Relaxed structures: amorphous Si50Ba38Ta12 oxide

A learned potential made each cell by melting and quenching, and DFT then relaxed it at 0 K.

A cell of the glass, with its volume free (Ba14O62Si19Ta4), relaxed in r2SCAN+rVV10:
99
Lattice="11.6623 0 0 0 11.6623 0 0 0 11.6623" pbc="T T T"
O 1.15 4.657 0.016
Ba 7.88 9.588 0.103
O 1.911 0.176 0.393
Ba 3.948 7.845 0.533
O 7.053 0.51 0.765
Si 0.538 1.055 0.842
O 5.842 6.023 0.899
O 7.881 4.097 1.016
Si 1.175 10.394 0.984
O 8.886 7.548 1.179
O 11.561 11.335 1.529
O 5.679 9.392 1.628
O 0.399 2.275 1.83
O 2.232 9.625 1.86
Ta 6.606 4.896 2.075
O 5.449 3.274 2.152
Ba 2.329 3.94 2.246
Si 7.582 0.574 2.276
O 8.951 1.361 2.442
O 3.033 6.545 2.522
O 11.265 5.659 2.58
Si 8.615 7.277 2.722
O 3.835 1.278 2.775
O 7.688 10.668 2.858
Si 6.481 9.512 2.999
O 8.155 5.744 3.061
Si 5.115 2.091 3.225
O 7.363 8.156 3.33
O 6.464 1.181 3.366
Ba 9.97 3.524 3.405
O 9.894 7.712 3.665
Si 11.205 6.728 3.762
O 5.748 5.212 3.906
Si 2.322 6.784 3.911
O 0.905 7.639 3.863
Ba 3.219 10.629 4.152
O 5.668 9.755 4.357
O 1.901 5.352 4.616
O 4.908 2.794 4.722
O 3.273 7.605 4.998
Si 5.487 4.269 5.178
O 10.984 6.002 5.227
O 0.197 3.309 5.462
O 8.846 2.271 5.594
Ba 6.01 7.406 5.612
Ba 7.343 11.533 5.568
O 6.917 4.084 5.941
Ba 11.078 0.839 5.977
O 2.007 0.298 6.137
O 4.46 5.008 6.138
Ta 0.715 4.906 6.165
O 5.066 11.646 6.541
Si 2.776 7.787 6.581
Si 7.969 3.068 6.656
O 2.796 9.371 6.725
O 0.155 10.055 6.788
O 1.498 6.867 6.889
Ba 3.549 2.002 7.175
O 2.21 4.229 7.241
Ba 10.367 7.875 7.161
O 9.282 10.96 7.225
O 7.069 1.954 7.491
O 3.991 7.208 7.551
Ta 1.667 10.726 7.601
O 8.786 3.947 7.742
O 7.497 7.552 7.714
O 11.162 5.086 7.751
Ta 3.588 5.352 7.986
O 5.737 9.531 7.956
Si 4.98 10.982 7.997
O 0.871 0.767 8.475
Si 10.152 4.166 8.635
O 4.945 4.376 8.636
O 3.493 11.167 8.585
O 10.846 2.678 8.831
Si 6.861 8.6 8.756
Si 9.111 10.888 8.797
Si 7.023 1.413 9.041
O 5.845 0.28 9.081
O 8.057 9.693 9.169
O 1.237 9.768 9.265
O 8.439 0.621 9.374
Si 0.48 1.927 9.51
O 1.763 2.911 9.685
O 2.698 5.436 9.697
O 10.824 8.066 9.67
O 10.387 10.641 9.802
O 9.658 4.73 10.045
Si 11.536 9.441 10.042
O 6.816 2.53 10.135
Ba 6.964 5.266 10.134
O 6.328 8.02 10.153
Si 2.294 4.16 10.69
O 11.606 1.46 10.999
Ba 9.061 2.212 11.523
O 3.537 3.561 11.51
Ba 4.595 1.286 11.597
O 0.387 9.382 11.612
Ba 10.982 6.366 11.655

A cell of the glass, with its volume free (Ba14O60Si18Ta4), relaxed in r2SCAN+rVV10:
96
Lattice="11.5034 0 0 0 11.5034 0 0 0 11.5034" pbc="T T T"
O 8.14 6.808 0.133
O 2.945 8.302 0.161
Si 4.388 7.5 0.322
Si 3.565 4.58 0.478
O 8.535 9.39 0.533
O 9.759 4.748 0.612
Si 2.244 9.648 0.737
Ba 6.126 10.587 0.721
Si 5.432 2.355 0.874
O 4.955 3.9 1.027
Ba 0.317 3.043 1.319
Si 8.438 7.976 1.306
O 3.41 10.59 1.433
Ba 0.584 6.657 1.461
O 6.901 2.433 1.588
O 2.551 4.618 1.702
O 1.139 9.256 1.815
Ba 10.445 10.903 1.786
O 4.452 1.448 1.852
O 4.549 7.406 1.971
O 1.731 1.094 2.082
O 9.711 7.488 2.129
Si 3.166 0.498 2.31
O 9.422 2.239 2.277
O 7.104 8.064 2.307
O 7.73 0.209 2.684
Si 7.945 1.79 2.728
Ba 8.777 5.125 3.076
Si 5.797 7.34 3.051
O 11.43 5.008 3.52
O 6.182 5.84 3.514
O 3.478 0.062 3.849
Ba 4.586 3.639 3.872
O 7.41 2.735 3.99
Ba 2.541 8.985 4.091
O 9.96 10.049 4.066
O 5.395 8.253 4.319
Ba 7.461 10.028 4.666
Si 0.256 5.676 4.918
O 1.426 6.815 4.999
O 5.858 0.666 5.09
O 0.772 10.91 5.202
Si 10.797 10.315 5.401
O 3.817 5.443 5.484
Si 7.53 3.179 5.586
O 10.408 6.336 5.587
Ta 4.196 0.418 5.679
O 8.319 4.594 5.659
O 3.323 2.013 5.984
O 0.923 4.667 6.075
Ba 6.263 6.343 6.143
O 3.472 10.117 6.147
O 8.549 2.063 6.222
O 6.066 3.466 6.19
O 8.331 7.924 6.197
O 10.938 8.865 6.21
Si 9.882 7.666 6.406
O 9.903 11.306 6.379
Ba 0.727 1.603 6.455
Ta 2.491 5.916 6.57
O 3.155 7.676 7.051
O 7.256 10.76 7.337
Si 3.608 9.174 7.453
Ta 8.582 0.696 7.636
Ba 9.961 4.308 7.635
O 4.804 0.285 7.653
O 5.188 9.195 7.872
O 10.056 7.252 8.018
O 3.143 4.963 8.094
Si 5.864 10.702 8.236
O 10.211 1.719 8.423
Ba 4.968 2.737 8.513
O 7.447 1.797 8.589
O 0.871 6.186 8.563
O 2.667 9.766 8.63
O 0.907 3.165 8.721
O 0.507 11.337 8.858
Si 11.264 7.239 9.12
O 9.35 11.078 9.209
O 0.367 8.71 9.376
Si 1.301 10.033 9.427
Si 10.651 0.545 9.509
Ta 1.762 4.528 9.51
Ba 7.914 8.666 9.566
O 8.654 5.002 9.712
O 6.284 10.691 9.749
O 10.465 6.849 10.49
O 3.147 3.689 10.64
O 5.653 1.803 10.925
Ba 8.436 2.548 10.892
O 10.723 1.073 11.008
O 0.819 4.997 10.995
Si 9.259 5.767 10.991
O 1.602 10.418 10.967
O 5.595 8.22 11.122
O 3.975 6.008 11.297

A cell of the glass, with its volume free (Ba14O65Si18Ta6), relaxed in r2SCAN+rVV10:
103
Lattice="11.7352 0 0 0 11.7352 0 0 0 11.7352" pbc="T T T"
O 1.061 3.285 0.003
O 3.409 11.35 0.214
O 4.973 2.759 0.315
O 9.166 8.358 0.331
O 2.025 8.578 0.492
Ba 11.343 9.796 0.571
O 10.776 1.952 1.086
O 4.437 5.794 1.084
O 4.741 9.24 1.15
Si 0.649 2.399 1.254
O 1.678 1.128 1.393
O 10.436 4.615 1.367
Si 3.025 0.246 1.669
Si 4.724 2.837 1.909
Ba 7.072 8.513 2.04
O 4.282 1.222 2.23
O 2.006 5.881 2.236
Si 3.525 5.376 2.308
O 3.423 3.722 2.438
O 7.314 11.145 2.513
O 0.537 2.935 2.785
O 5.927 3.459 2.765
Ta 10.231 3.264 2.91
O 8.444 3.941 2.892
O 11.608 8.666 2.934
O 2.714 10.991 2.871
Ba 2.426 8.408 3.051
O 10.066 10.642 3.43
O 6.491 6.329 3.497
O 9.701 1.542 3.613
O 3.972 6.022 3.837
O 8.976 8.22 3.808
Si 10.341 9.041 3.826
Ta 8.439 11.716 3.866
Ta 7.132 4.576 4.051
O 5.048 8.533 4.073
Si 5.223 6.976 4.316
Ba 4.961 11.3 4.288
Ba 0.539 0.263 4.362
O 7.073 1.332 4.423
O 10.734 4.044 4.478
Ba 1.535 4.584 4.575
O 8.281 5.239 5.343
O 6.225 3.564 5.417
O 1.696 9.723 5.406
O 8 10.725 5.356
O 2.891 0.866 5.531
O 10.795 9.044 5.467
Si 6.869 2.134 5.816
O 5.646 6.703 5.875
O 0.893 7.235 6.064
Si 0.55 8.866 6.091
Ba 8.305 7.779 6.219
O 5.713 1.267 6.641
O 3.125 3.425 6.58
O 10.834 0.213 6.715
Si 2.602 1.886 6.71
O 8.154 2.177 6.75
O 0.974 2.05 6.911
Ba 10.044 3.816 6.958
O 0.846 4.811 7.089
O 3.801 5.719 7.385
Si 0.722 6.32 7.425
Si 5.008 6.771 7.37
Ba 3.2 10.508 7.542
O 4.584 8.303 7.728
O 0.513 9.209 7.698
Si 0.069 0.895 7.783
Si 3.669 4.202 7.949
O 3.578 1.409 8.014
O 10.883 6.546 8.011
Ba 8.443 11.634 7.952
Si 5.209 1.833 8.111
O 5.171 3.478 8.178
O 7.196 9.274 8.429
O 1.246 0.103 8.49
O 6.12 6.537 8.521
O 1.59 7.041 8.639
O 10.83 1.753 8.864
Si 1.111 8.577 9.072
O 5.977 1.141 9.289
O 2.973 4.127 9.373
Ta 5.829 8.486 9.374
Si 10.607 6.94 9.57
O 9.055 7.333 9.575
O 2.218 9.475 9.732
O 11.54 8.217 10.02
O 4.987 10.061 10.034
Ba 2.383 1.557 10.376
O 4.222 7.64 10.52
O 10.902 5.758 10.657
O 8.847 0.516 10.751
Ta 10.34 1.55 10.805
O 9.599 3.454 10.816
Ba 5.744 4.949 10.829
O 6.849 7.735 10.926
O 11.699 0.344 11.019
Si 8.415 7.367 11.095
Ba 1.95 5.77 11.297
Ta 3.608 9.206 11.446
Si 9.862 4.825 11.625
O 8.475 5.766 11.584
Ba 6.215 0.324 11.671

A cell of the glass, with its volume free (Ba14O62Si19Ta4), relaxed in r2SCAN+rVV10:
99
Lattice="11.5709 0 0 0 11.5709 0 0 0 11.5709" pbc="T T T"
O 10.206 0.358 0.001
Ta 8.22 0.342 0.059
O 8.188 2.208 0.079
Si 4.506 5.13 0.247
O 8.975 5.099 0.221
Si 9.074 8.769 0.218
Si 1.333 5.578 0.399
O 0.889 10.609 0.408
O 2.897 5.131 0.62
O 4.957 6.624 0.65
O 1.246 7.22 0.819
O 5.174 3.855 0.96
Si 6.5 7.255 0.957
O 4.245 10.911 1.122
O 10.295 9.237 1.198
O 8.099 8.096 1.335
O 5.853 8.787 1.291
O 0.518 4.816 1.563
O 3.244 8.588 1.674
Si 11.532 10.181 1.654
O 7.913 0.115 1.838
Si 4.564 9.511 1.931
Si 1.84 7.974 2.133
O 6.866 6.178 2.151
Ba 10 6.348 2.254
Ba 7.596 2.851 2.523
O 10.298 2.462 2.639
O 0.878 9.19 2.592
O 11.036 11.376 2.583
O 1.362 1.686 2.678
Si 11.396 1.355 3.024
Ba 2.584 3.883 3.032
O 1.966 6.961 3.385
O 4.804 9.812 3.479
Ba 7.513 9.792 3.465
Si 7.013 5.874 3.759
O 8.404 5.027 3.864
Ba 2.794 11.509 4.213
O 5.714 5.041 4.287
O 7.117 7.344 4.489
O 10.991 6.894 4.592
O 11.384 1.159 4.685
Si 0.98 6.576 4.705
O 7.502 1.697 5.027
O 1.294 5.042 4.983
O 9.287 11.142 5.049
Ba 10.492 3.694 5.226
Ba 4.636 7.505 5.382
O 0.656 9.989 5.375
O 2.905 2.036 5.78
Si 8.119 0.466 5.851
O 1.692 7.507 5.879
O 3.208 9.644 5.998
Ta 11.026 11.348 6.015
Ba 5.445 3.214 6.054
Si 1.756 9.106 6.282
Ba 8.938 7.251 6.423
O 7.086 11.009 6.493
O 8.812 4.756 6.77
O 9.303 1.107 6.95
O 0.873 0.642 6.958
Si 1.822 2.043 7.002
O 0.801 3.257 7.136
O 4.239 5.249 7.07
O 10.34 10.009 7.305
O 6.276 7.276 7.746
O 1.249 9.149 7.823
Ba 1.419 5.575 8.008
O 10.845 7.496 8.136
Si 8.233 4.441 8.208
O 6.601 4.327 8.253
Si 11.225 9.018 8.278
O 2.763 1.942 8.412
Ta 5.087 6.028 8.509
Si 9.203 1.433 8.584
O 8.885 3.034 8.795
O 3.653 7.138 8.836
Ba 6.758 9.811 8.776
O 10.685 1.072 9.112
O 8.664 5.66 9.205
O 8.077 0.599 9.348
O 1.905 11.207 9.508
O 11.214 9.772 9.729
Si 2.496 1.125 9.786
O 4.719 4.98 10.185
O 4.61 10.076 10.161
Ba 6.079 2.745 10.314
Ba 2.477 8.747 10.325
Ta 0.101 11.539 10.394
O 0.82 5.35 10.494
O 3.888 1.052 10.647
O 1.226 1.648 10.68
Si 8.586 6.211 10.728
O 9.581 7.529 10.859
O 7.074 6.845 10.977
O 8.382 9.949 10.963
O 6.257 0.256 11.209
Si 4.743 11.29 11.174
Ba 10.702 3.217 11.468

A cell of the glass, with its volume free (Ba14O62Si19Ta4), relaxed in r2SCAN+rVV10:
99
Lattice="11.6284 0 0 0 11.6284 0 0 0 11.6284" pbc="T T T"
O 8.144 1.359 0.009
O 1.069 1.596 0.056
Si 9.7 1.941 0.066
O 9.487 3.531 0.224
O 9.554 7.004 0.259
O 0.019 8.809 0.481
O 1.983 3.905 0.828
O 3.533 1.764 0.88
Ba 7.42 8.855 0.983
Si 2.006 2.316 1.134
O 1.987 6.507 1.233
O 11.325 5.187 1.323
O 6.435 11.374 1.279
O 10.298 1.421 1.53
Si 3.603 6.707 1.5
Si 1.251 5.12 1.68
Si 11.219 9.633 1.835
Ba 3.592 10.612 1.768
O 0.395 11.077 1.802
O 9.642 9.642 1.915
O 4.064 8.091 2.145
O 6.711 3.87 2.216
Si 11.564 0.882 2.422
O 4.014 5.424 2.429
O 7.155 6.5 2.386
O 1.278 1.826 2.504
Ba 7.534 1.592 2.768
Ba 9.835 6.72 2.855
O 0.317 8.915 3.139
O 1.598 4.756 3.213
Si 6.953 5.109 3.228
Si 3.208 4.638 3.659
O 8.505 4.787 3.865
O 11.138 0.708 3.987
O 3.698 3.214 4.078
O 3.524 11.082 4.233
O 7.393 9.505 4.365
O 5.986 5.207 4.492
Ba 5.321 7.666 4.51
O 5.997 0.66 4.689
O 9.556 2.66 4.675
Si 11.558 8.707 4.723
O 9.931 8.81 4.686
O 8.692 0.274 4.79
O 3.239 5.737 4.883
O 0.178 7.077 4.88
Si 10.013 1.16 5.117
Si 9.122 4.156 5.221
Si 8.445 8.675 5.304
Si 4.587 11.597 5.292
O 10.61 4.84 5.54
O 7.979 7.191 5.568
Ta 7.233 11.076 5.785
O 0.571 9.558 5.876
O 5.405 10.325 6.048
Ba 5.352 3.294 6.068
Ba 1.532 0.274 6.242
Si 11.449 6.114 6.15
O 4.046 0.918 6.478
O 8.235 4.077 6.534
Si 2.899 5.848 6.45
O 10.55 1.04 6.603
O 3.315 7.45 6.62
O 8.358 9.62 6.683
O 1.287 5.644 6.765
O 10.648 6.818 7.323
O 7.295 0.396 7.354
O 3.733 4.919 7.425
O 2.993 9.793 7.831
Si 3.673 8.367 7.909
Ba 10.249 3.336 8.095
Ba 8.196 7.01 8.187
O 1.063 2.303 8.381
O 5.256 8.387 8.371
Ba 0.614 8.614 8.408
Ba 5.038 11.225 8.647
Ba 9.346 11.086 8.817
O 0.583 11.194 9.065
O 3.13 7.519 9.252
Ba 2.412 4.927 9.738
Ta 0.998 1.18 9.795
O 9.021 5.111 9.792
O 9.999 8.849 9.939
O 3.047 1.136 10.005
O 0 4.152 10.146
O 10.51 1.462 10.343
Ta 4.883 7.823 10.318
O 11.563 6.755 10.434
O 7.284 10.818 10.372
O 6.618 7.207 10.457
O 4.4 3.463 10.557
O 5.573 1.154 10.866
Si 4.142 1.951 10.951
Ta 10.406 5.148 11.051
Si 10.648 7.953 11.106
O 4.774 9.408 11.151
Si 6.864 0.278 11.453
Ba 6.63 4.709 11.516
O 4.249 6.482 11.614

A cell of the glass, with its volume free (Ba14O60Si18Ta4), relaxed in r2SCAN+rVV10:
96
Lattice="11.5529 0 0 0 11.5529 0 0 0 11.5529" pbc="T T T"
Si 3.814 6.654 0.022
O 7.6 10.278 0.008
O 3.364 5.125 0.213
Si 1.453 8.336 0.211
O 5.334 6.856 0.546
O 2.674 2.832 0.74
O 2.718 7.503 0.887
Si 8.519 9.276 0.876
Ba 4.929 10.838 0.87
Si 2.343 1.23 1.24
Ba 8.264 5.086 1.299
O 0.751 9.231 1.29
O 10.609 6.315 1.373
O 7.507 8.095 1.485
O 0.827 1.279 1.805
Ba 0.513 4.078 1.784
Si 5.986 7.623 1.925
O 9.372 10.106 1.957
O 3.555 0.939 2.252
O 4.933 8.751 2.272
O 6.703 0.632 2.492
Ba 4.81 3.15 2.751
O 6.204 6.479 3.051
Ba 10.683 8.204 3.245
Ba 10.146 0.851 3.296
O 10.023 3.551 3.307
O 2.549 4.594 3.45
O 6.983 4.08 3.628
O 9.002 6.028 3.631
Ba 2.974 7.784 3.8
Ta 6.583 0.129 4.207
Si 9.851 4.786 4.309
O 6.388 9.802 4.348
O 1.536 9.697 4.378
O 11.36 5.379 4.639
Ta 7.225 5.609 4.651
O 10.533 10.197 4.826
O 5.293 1.356 4.905
Si 2.396 4.092 4.945
O 8.133 0.606 5.033
O 1.312 2.911 5.251
Si 0.505 10.402 5.34
O 3.852 3.469 5.428
O 7.503 7.606 5.387
O 4.81 7.728 5.388
Si 6.164 8.533 5.412
O 0.532 0.5 5.454
O 8.895 4.658 5.627
Si 4.316 2.003 6.04
O 2.045 5.314 5.998
O 0.507 7.442 5.982
O 2.993 1.064 6.147
Si 0.454 5.807 6.093
Si 1.421 1.595 6.243
O 6.418 5.084 6.222
O 6.232 9.471 6.794
Ba 8.94 10.024 6.782
O 0.621 9.882 6.927
Ba 7.669 2.668 7.057
O 5.027 2.191 7.428
O 11.237 5.289 7.359
Si 0.329 8.327 7.382
O 1.113 1.838 7.779
Ba 4.554 5.124 7.888
O 10.42 8.193 7.971
O 7.837 0.338 8.147
Ba 8.71 6.139 8.216
O 1.577 7.781 8.307
O 3.871 9.103 8.435
Ta 5.891 8.965 8.585
O 6.1 7.177 8.77
Ba 3.457 0.685 8.993
O 9.376 3.018 9.05
O 7.691 9.467 9.078
O 6.431 3.921 9.225
Ba 0.337 3.823 9.259
Si 2.763 8.304 9.257
O 3.168 3.4 9.694
O 5.527 10.508 9.797
Ta 7.404 11.329 9.841
O 3.522 7.022 10
O 6.184 1.325 10.233
Si 9.25 2.426 10.541
Si 6.414 2.931 10.458
O 9.725 5.921 10.501
O 2.143 9.183 10.5
O 8.983 0.782 10.562
O 0.46 7.299 10.979
Si 3.595 3.613 11.199
O 7.849 3.026 11.283
O 2.445 0.37 11.416
O 10.543 2.744 11.448
Si 10.458 6.974 11.449
O 5.192 3.309 11.541
O 9.626 8.421 11.53
Ba 11.349 11.251 11.487
